Relaxed surfaces of Ni7InAs2 (I4/mmm)

Miller indices refer to the conventional cell with roughly a = 3.8 Å, c = 18.6 Å. A slab's termination, or an adsorbate's site, needn't be the most stable one. Unless it was free, the lattice is the bulk crystal's, which may come from another functional.

A (103) slab (12 As, 6 In and 42 Ni atoms), relaxed in RPBE:
60
Lattice="3.8261 0 0 0 22.0436 0 0 0 24.1395" pbc="T T F"
Ni 0 0.052 7.523
Ni 0 19.512 8.03
Ni 1.913 8.379 8.098
Ni 1.913 1.446 8.303
In 0 10.095 8.435
Ni 1.913 15.971 8.445
As 0 17.263 8.57
As 0 2.655 8.668
As 1.913 6.127 8.663
In 1.913 20.99 8.912
As 1.913 13.704 8.974
Ni 1.913 3.751 9.424
Ni 1.913 18.384 9.41
Ni 0 7.572 9.469
Ni 1.913 11.363 9.593
Ni 0 15.158 9.787
Ni 0 5.205 9.93
Ni 0 0.613 9.96
Ni 0 12.767 10.177
Ni 1.913 9.025 10.451
Ni 0 20.058 10.518
Ni 1.913 6.472 11.046
Ni 0 17.473 11.021
Ni 0 2.947 11.16
Ni 0 10.532 11.29
Ni 1.913 14.137 11.365
Ni 1.913 21.694 11.557
As 1.913 4.212 11.837
As 1.913 11.705 11.984
In 1.913 19.052 12.039
In 0 8.037 12.101
As 0 15.384 12.155
As 0 0.833 12.303
Ni 0 5.394 12.582
Ni 0 12.951 12.775
Ni 1.913 16.556 12.85
Ni 1.913 2.098 12.979
Ni 1.913 9.615 13.118
Ni 0 20.616 13.093
Ni 1.913 7.03 13.621
Ni 0 18.063 13.689
Ni 1.913 14.321 13.963
Ni 1.913 4.432 14.179
Ni 1.913 21.883 14.209
Ni 1.913 11.931 14.352
Ni 0 15.726 14.546
Ni 0 1.294 14.715
Ni 0 8.704 14.73
Ni 1.913 19.516 14.671
In 0 6.099 15.228
As 0 13.384 15.166
As 1.913 2.39 15.471
As 0 20.962 15.477
As 1.913 9.825 15.57
Ni 0 11.118 15.694
In 1.913 16.993 15.704
Ni 0 3.598 15.836
Ni 0 18.709 16.042
Ni 1.913 7.577 16.109
Ni 1.913 4.993 16.616

A (103) slab with CO added as an adsorbate (24 As, 1 C, 12 In, 84 Ni and 1 O atoms), relaxed in RPBE with the first 78 atoms held:
122
Lattice="7.6523 0 0 0 22.0436 0 0 0 24.1395" pbc="T T F"
Ni 0 0.052 6.273
Ni 3.826 0.052 6.273
Ni 1.913 8.379 6.848
Ni 5.739 8.379 6.848
Ni 0 19.512 6.78
Ni 3.826 19.512 6.78
Ni 1.913 1.446 7.053
Ni 5.739 1.446 7.053
In 0 10.095 7.185
In 3.826 10.095 7.185
Ni 1.913 15.971 7.195
Ni 5.739 15.971 7.195
As 0 17.263 7.32
As 3.826 17.263 7.32
As 0 2.655 7.418
As 3.826 2.655 7.418
As 1.913 6.127 7.413
As 5.739 6.127 7.413
As 1.913 13.704 7.724
As 5.739 13.704 7.724
In 1.913 20.99 7.662
In 5.739 20.99 7.662
Ni 1.913 3.751 8.174
Ni 5.739 3.751 8.174
Ni 0 7.572 8.219
Ni 3.826 7.572 8.219
Ni 1.913 18.384 8.16
Ni 5.739 18.384 8.16
Ni 1.913 11.363 8.343
Ni 5.739 11.363 8.343
Ni 0 15.158 8.537
Ni 3.826 15.158 8.537
Ni 0 0.613 8.71
Ni 3.826 0.613 8.71
Ni 0 5.205 8.68
Ni 3.826 5.205 8.68
Ni 0 12.767 8.927
Ni 3.826 12.767 8.927
Ni 1.913 9.025 9.201
Ni 5.739 9.025 9.201
Ni 0 20.058 9.268
Ni 3.826 20.058 9.268
Ni 1.913 6.472 9.796
Ni 5.739 6.472 9.796
Ni 0 17.473 9.771
Ni 3.826 17.473 9.771
Ni 0 2.947 9.91
Ni 3.826 2.947 9.91
Ni 0 10.532 10.04
Ni 3.826 10.532 10.04
Ni 1.913 14.137 10.115
Ni 5.739 14.137 10.115
Ni 1.913 21.694 10.307
Ni 5.739 21.694 10.307
As 1.913 4.212 10.587
As 5.739 4.212 10.587
As 1.913 11.705 10.734
As 5.739 11.705 10.734
In 1.913 19.052 10.789
In 5.739 19.052 10.789
In 0 8.037 10.851
In 3.826 8.037 10.851
As 0 15.384 10.905
As 3.826 15.384 10.905
As 0 0.833 11.053
As 3.826 0.833 11.053
Ni 0 5.394 11.332
Ni 3.826 5.394 11.332
Ni 0 12.951 11.525
Ni 3.826 12.951 11.525
Ni 1.913 16.556 11.6
Ni 5.739 16.556 11.6
Ni 1.913 2.098 11.729
Ni 5.739 2.098 11.729
Ni 0 20.616 11.843
Ni 3.826 20.616 11.843
Ni 1.913 9.615 11.868
Ni 5.739 9.615 11.868
Ni 1.962 6.984 12.403
Ni 5.69 6.984 12.403
Ni 0 18.072 12.427
Ni 3.826 18.074 12.45
Ni 1.904 14.318 12.712
Ni 5.748 14.318 12.712
Ni 2.099 4.476 12.941
Ni 5.554 4.476 12.941
Ni 0 3.148 13.016
Ni 1.908 11.93 13.099
Ni 5.744 11.93 13.099
Ni 1.674 22.011 13.065
Ni 5.978 22.011 13.065
Ni 0 15.736 13.293
Ni 3.826 15.709 13.276
Ni 3.826 1.1 13.392
Ni 1.924 19.563 13.439
Ni 5.728 19.563 13.439
Ni 3.826 8.609 13.515
Ni 0 8.665 13.455
In 0 5.952 13.943
As 0 13.375 13.919
As 3.826 13.37 13.913
As 1.93 2.218 14.175
As 5.722 2.218 14.175
As 3.826 20.901 14.218
In 3.826 6.007 14.326
As 1.915 9.815 14.292
As 5.737 9.815 14.292
As 0 20.833 14.328
Ni 0 11.095 14.435
Ni 3.826 11.093 14.411
In 1.932 16.973 14.441
In 5.72 16.973 14.441
Ni 3.826 3.465 14.494
Ni 0 1.108 14.671
Ni 1.844 7.587 14.805
Ni 5.808 7.587 14.805
Ni 0 18.608 14.808
Ni 3.826 18.667 14.82
Ni 1.194 4.089 15.358
Ni 6.458 4.089 15.358
C 0 4.166 16.821
O 0 4.206 18

A (103) slab with CO added as an adsorbate (24 As, 1 C, 12 In, 84 Ni and 1 O atoms), relaxed in RPBE with the first 78 atoms held:
122
Lattice="7.6523 0 0 0 22.0436 0 0 0 24.1395" pbc="T T F"
Ni 0 0.052 6.273
Ni 3.826 0.052 6.273
Ni 1.913 8.379 6.848
Ni 5.739 8.379 6.848
Ni 0 19.512 6.78
Ni 3.826 19.512 6.78
Ni 1.913 1.446 7.053
Ni 5.739 1.446 7.053
In 0 10.095 7.185
In 3.826 10.095 7.185
Ni 1.913 15.971 7.195
Ni 5.739 15.971 7.195
As 0 17.263 7.32
As 3.826 17.263 7.32
As 0 2.655 7.418
As 3.826 2.655 7.418
As 1.913 6.127 7.413
As 5.739 6.127 7.413
As 1.913 13.704 7.724
As 5.739 13.704 7.724
In 1.913 20.99 7.662
In 5.739 20.99 7.662
Ni 1.913 3.751 8.174
Ni 5.739 3.751 8.174
Ni 0 7.572 8.219
Ni 3.826 7.572 8.219
Ni 1.913 18.384 8.16
Ni 5.739 18.384 8.16
Ni 1.913 11.363 8.343
Ni 5.739 11.363 8.343
Ni 0 15.158 8.537
Ni 3.826 15.158 8.537
Ni 0 0.613 8.71
Ni 3.826 0.613 8.71
Ni 0 5.205 8.68
Ni 3.826 5.205 8.68
Ni 0 12.767 8.927
Ni 3.826 12.767 8.927
Ni 1.913 9.025 9.201
Ni 5.739 9.025 9.201
Ni 0 20.058 9.268
Ni 3.826 20.058 9.268
Ni 1.913 6.472 9.796
Ni 5.739 6.472 9.796
Ni 0 17.473 9.771
Ni 3.826 17.473 9.771
Ni 0 2.947 9.91
Ni 3.826 2.947 9.91
Ni 0 10.532 10.04
Ni 3.826 10.532 10.04
Ni 1.913 14.137 10.115
Ni 5.739 14.137 10.115
Ni 1.913 21.694 10.307
Ni 5.739 21.694 10.307
As 1.913 4.212 10.587
As 5.739 4.212 10.587
As 1.913 11.705 10.734
As 5.739 11.705 10.734
In 1.913 19.052 10.789
In 5.739 19.052 10.789
In 0 8.037 10.851
In 3.826 8.037 10.851
As 0 15.384 10.905
As 3.826 15.384 10.905
As 0 0.833 11.053
As 3.826 0.833 11.053
Ni 0 5.394 11.332
Ni 3.826 5.394 11.332
Ni 0 12.951 11.525
Ni 3.826 12.951 11.525
Ni 1.913 16.556 11.6
Ni 5.739 16.556 11.6
Ni 1.913 2.098 11.729
Ni 5.739 2.098 11.729
Ni 0 20.616 11.843
Ni 3.826 20.616 11.843
Ni 1.913 9.615 11.868
Ni 5.739 9.615 11.868
Ni 1.915 7.03 12.372
Ni 5.737 7.03 12.372
Ni 3.826 18.069 12.426
Ni 0 18.085 12.525
Ni 1.925 14.319 12.711
Ni 5.727 14.319 12.711
Ni 1.917 4.43 12.928
Ni 5.735 4.43 12.929
Ni 1.924 21.883 12.948
Ni 5.728 21.887 12.954
Ni 1.908 11.929 13.104
Ni 5.745 11.929 13.104
Ni 0 15.702 13.279
Ni 3.826 15.74 13.311
Ni 1.886 19.519 13.42
Ni 5.765 19.521 13.42
Ni 0.004 1.257 13.492
Ni 3.823 1.304 13.458
Ni 0 8.705 13.479
Ni 3.826 8.701 13.48
As 0 13.377 13.914
As 3.826 13.387 13.918
In 0.001 6.101 13.975
In 3.826 6.096 13.983
As 1.912 2.386 14.224
As 5.741 2.379 14.218
As 0 20.913 14.203
As 3.826 20.969 14.228
As 1.914 9.823 14.319
As 5.738 9.822 14.319
Ni 3.826 11.118 14.437
In 1.893 17.014 14.421
In 5.758 17.015 14.421
Ni 0 11.114 14.456
Ni 3.829 3.595 14.586
Ni 7.65 3.595 14.551
Ni 3.826 18.708 14.754
Ni 1.913 7.576 14.861
Ni 5.74 7.575 14.86
Ni 0 18.686 15.059
Ni 1.907 4.987 15.362
Ni 5.745 4.989 15.363
C -0.001 18.567 16.83
O -0.001 18.518 17.989

A (103) slab (24 As, 12 In and 84 Ni atoms), relaxed in RPBE with the first 78 atoms held:
120
Lattice="7.6523 0 0 0 22.0436 0 0 0 24.1395" pbc="T T F"
Ni 0 0.052 6.273
Ni 3.826 0.052 6.273
Ni 1.913 8.379 6.848
Ni 5.739 8.379 6.848
Ni 0 19.512 6.78
Ni 3.826 19.512 6.78
Ni 1.913 1.446 7.053
Ni 5.739 1.446 7.053
In 0 10.095 7.185
In 3.826 10.095 7.185
Ni 1.913 15.971 7.195
Ni 5.739 15.971 7.195
As 0 17.263 7.32
As 3.826 17.263 7.32
As 0 2.655 7.418
As 3.826 2.655 7.418
As 1.913 6.127 7.413
As 5.739 6.127 7.413
As 1.913 13.704 7.724
As 5.739 13.704 7.724
In 1.913 20.99 7.662
In 5.739 20.99 7.662
Ni 1.913 3.751 8.174
Ni 5.739 3.751 8.174
Ni 0 7.572 8.219
Ni 3.826 7.572 8.219
Ni 1.913 18.384 8.16
Ni 5.739 18.384 8.16
Ni 1.913 11.363 8.343
Ni 5.739 11.363 8.343
Ni 0 15.158 8.537
Ni 3.826 15.158 8.537
Ni 0 0.613 8.71
Ni 3.826 0.613 8.71
Ni 0 5.205 8.68
Ni 3.826 5.205 8.68
Ni 0 12.767 8.927
Ni 3.826 12.767 8.927
Ni 1.913 9.025 9.201
Ni 5.739 9.025 9.201
Ni 0 20.058 9.268
Ni 3.826 20.058 9.268
Ni 1.913 6.472 9.796
Ni 5.739 6.472 9.796
Ni 0 17.473 9.771
Ni 3.826 17.473 9.771
Ni 0 2.947 9.91
Ni 3.826 2.947 9.91
Ni 0 10.532 10.04
Ni 3.826 10.532 10.04
Ni 1.913 14.137 10.115
Ni 5.739 14.137 10.115
Ni 1.913 21.694 10.307
Ni 5.739 21.694 10.307
As 1.913 4.212 10.587
As 5.739 4.212 10.587
As 1.913 11.705 10.734
As 5.739 11.705 10.734
In 1.913 19.052 10.789
In 5.739 19.052 10.789
In 0 8.037 10.851
In 3.826 8.037 10.851
As 0 15.384 10.905
As 3.826 15.384 10.905
As 0 0.833 11.053
As 3.826 0.833 11.053
Ni 0 5.394 11.332
Ni 3.826 5.394 11.332
Ni 0 12.951 11.525
Ni 3.826 12.951 11.525
Ni 1.913 16.556 11.6
Ni 5.739 16.556 11.6
Ni 1.913 2.098 11.729
Ni 5.739 2.098 11.729
Ni 0 20.616 11.843
Ni 3.826 20.616 11.843
Ni 1.913 9.615 11.868
Ni 5.739 9.615 11.868
Ni 1.956 7.002 12.406
Ni 5.696 7.002 12.406
Ni 0 18.069 12.422
Ni 3.826 18.071 12.443
Ni 1.904 14.318 12.711
Ni 5.748 14.318 12.711
Ni 2.058 4.527 12.882
Ni 5.595 4.527 12.882
Ni 0 3.145 13.127
Ni 1.907 11.932 13.1
Ni 5.745 11.932 13.1
Ni 1.641 22.006 13.06
Ni 6.011 22.006 13.06
Ni 0 15.738 13.291
Ni 3.826 15.709 13.275
Ni 3.826 1.017 13.388
Ni 1.924 19.544 13.443
Ni 5.728 19.544 13.443
Ni 3.826 8.601 13.512
Ni 0 8.671 13.466
As 0 13.377 13.919
As 3.826 13.371 13.912
In 0 6.003 13.993
As 1.924 2.13 14.214
As 5.728 2.13 14.214
As 3.826 20.846 14.231
Ni 3.826 3.419 14.289
As 1.916 9.819 14.293
As 5.736 9.819 14.293
As 0 20.789 14.334
In 3.826 5.958 14.367
Ni 0 11.099 14.44
Ni 3.826 11.093 14.408
In 1.931 16.939 14.459
In 5.721 16.939 14.459
Ni 0 1.042 14.746
Ni 1.881 7.59 14.816
Ni 5.771 7.59 14.816
Ni 0 18.566 14.809
Ni 3.826 18.616 14.82
Ni 1.305 4.117 15.173
Ni 6.347 4.117 15.173
